Relaxed structures from a DFT study of CN adsorbed on Ru(10-11)

They can include metastable forms and reference structures, such as a clean host or a free molecule. Learned potentials proposed many of the starting structures, and made any amorphous part.

A slab (CNRu56), relaxed in rev-vdW-DF2 with the first 28 atoms held:
58
Lattice="9.7555 0 0 -4.8777 9.4871 0 0 0 20" pbc="T T F"
Ru 3.493 0 6
Ru 8.371 1.355 6
Ru 3.493 2.711 6
Ru -1.385 4.066 6
Ru 3.493 5.421 6
Ru -1.385 6.777 6
Ru 3.493 8.132 6
Ru 0.866 0 6.343
Ru 5.743 1.355 6.343
Ru 0.866 2.711 6.343
Ru 5.744 4.066 6.343
Ru 0.866 5.421 6.343
Ru 5.744 6.777 6.343
Ru 0.866 8.132 6.343
Ru 7.241 0 8.058
Ru 2.363 1.355 8.058
Ru 7.241 2.711 8.058
Ru 2.363 4.066 8.058
Ru -2.515 5.421 8.058
Ru 2.363 6.777 8.058
Ru -2.515 8.132 8.058
Ru 4.614 0 8.401
Ru -0.264 1.355 8.401
Ru 4.614 2.711 8.401
Ru -0.264 4.066 8.401
Ru 4.614 5.421 8.401
Ru -0.264 6.777 8.401
Ru 4.614 8.132 8.401
Ru 6.111 1.367 10.131
Ru 1.221 2.715 10.148
Ru 1.239 5.422 10.13
Ru 1.236 0.008 10.163
Ru 6.101 4.074 10.151
Ru 6.113 6.781 10.16
Ru 1.224 8.137 10.161
Ru 8.358 0.013 10.47
Ru 3.486 1.349 10.501
Ru 8.35 2.728 10.479
Ru 3.474 4.059 10.479
Ru -1.392 5.437 10.499
Ru 3.478 6.776 10.469
Ru -1.414 8.135 10.469
Ru 0.119 1.363 12.134
Ru 5.014 2.728 12.145
Ru 0.139 4.065 12.144
Ru 5.002 5.424 12.134
Ru 4.981 8.138 12.127
Ru 0.175 6.794 12.202
Ru 0.173 9.481 12.203
Ru 7.224 1.371 12.43
Ru 2.336 2.723 12.42
Ru 7.217 4.061 12.427
Ru 2.351 5.42 12.431
Ru 2.41 8.137 12.428
Ru 2.31 0.108 12.517
Ru -2.568 6.687 12.51
C -0.9 8.128 13.319
N -2.042 8.14 13.911

A slab (CNRu56), relaxed in rev-vdW-DF2 with the first 28 atoms held:
58
Lattice="9.7555 0 0 -4.8777 9.4871 0 0 0 20" pbc="T T F"
Ru 3.493 0 6
Ru 8.371 1.355 6
Ru 3.493 2.711 6
Ru -1.385 4.066 6
Ru 3.493 5.421 6
Ru -1.385 6.777 6
Ru 3.493 8.132 6
Ru 0.866 0 6.343
Ru 5.743 1.355 6.343
Ru 0.866 2.711 6.343
Ru 5.744 4.066 6.343
Ru 0.866 5.421 6.343
Ru 5.744 6.777 6.343
Ru 0.866 8.132 6.343
Ru 7.241 0 8.058
Ru 2.363 1.355 8.058
Ru 7.241 2.711 8.058
Ru 2.363 4.066 8.058
Ru -2.515 5.421 8.058
Ru 2.363 6.777 8.058
Ru -2.515 8.132 8.058
Ru 4.614 0 8.401
Ru -0.264 1.355 8.401
Ru 4.614 2.711 8.401
Ru -0.264 4.066 8.401
Ru 4.614 5.421 8.401
Ru -0.264 6.777 8.401
Ru 4.614 8.132 8.401
Ru 6.107 1.351 10.143
Ru 1.233 2.72 10.129
Ru 6.107 6.78 10.143
Ru 1.218 8.138 10.117
Ru 1.226 0.009 10.169
Ru 6.098 4.069 10.152
Ru 1.223 5.434 10.152
Ru 3.474 1.364 10.479
Ru 8.354 2.705 10.491
Ru 3.474 4.08 10.479
Ru -1.408 5.423 10.48
Ru 3.478 6.786 10.496
Ru -1.405 8.135 10.474
Ru 3.469 9.483 10.477
Ru 5.023 0.003 12.129
Ru 5.002 2.712 12.144
Ru 0.129 4.079 12.133
Ru 5.017 5.406 12.141
Ru 0.146 6.788 12.139
Ru 0.146 1.383 12.202
Ru 5.04 8.114 12.227
Ru 2.403 0.006 12.439
Ru 2.338 2.72 12.425
Ru 7.216 4.087 12.424
Ru 2.339 5.399 12.424
Ru -2.52 6.778 12.424
Ru 7.224 1.451 12.493
Ru 2.311 8.077 12.526
C 8.63 0.239 13.359
N 3.815 8.553 13.885
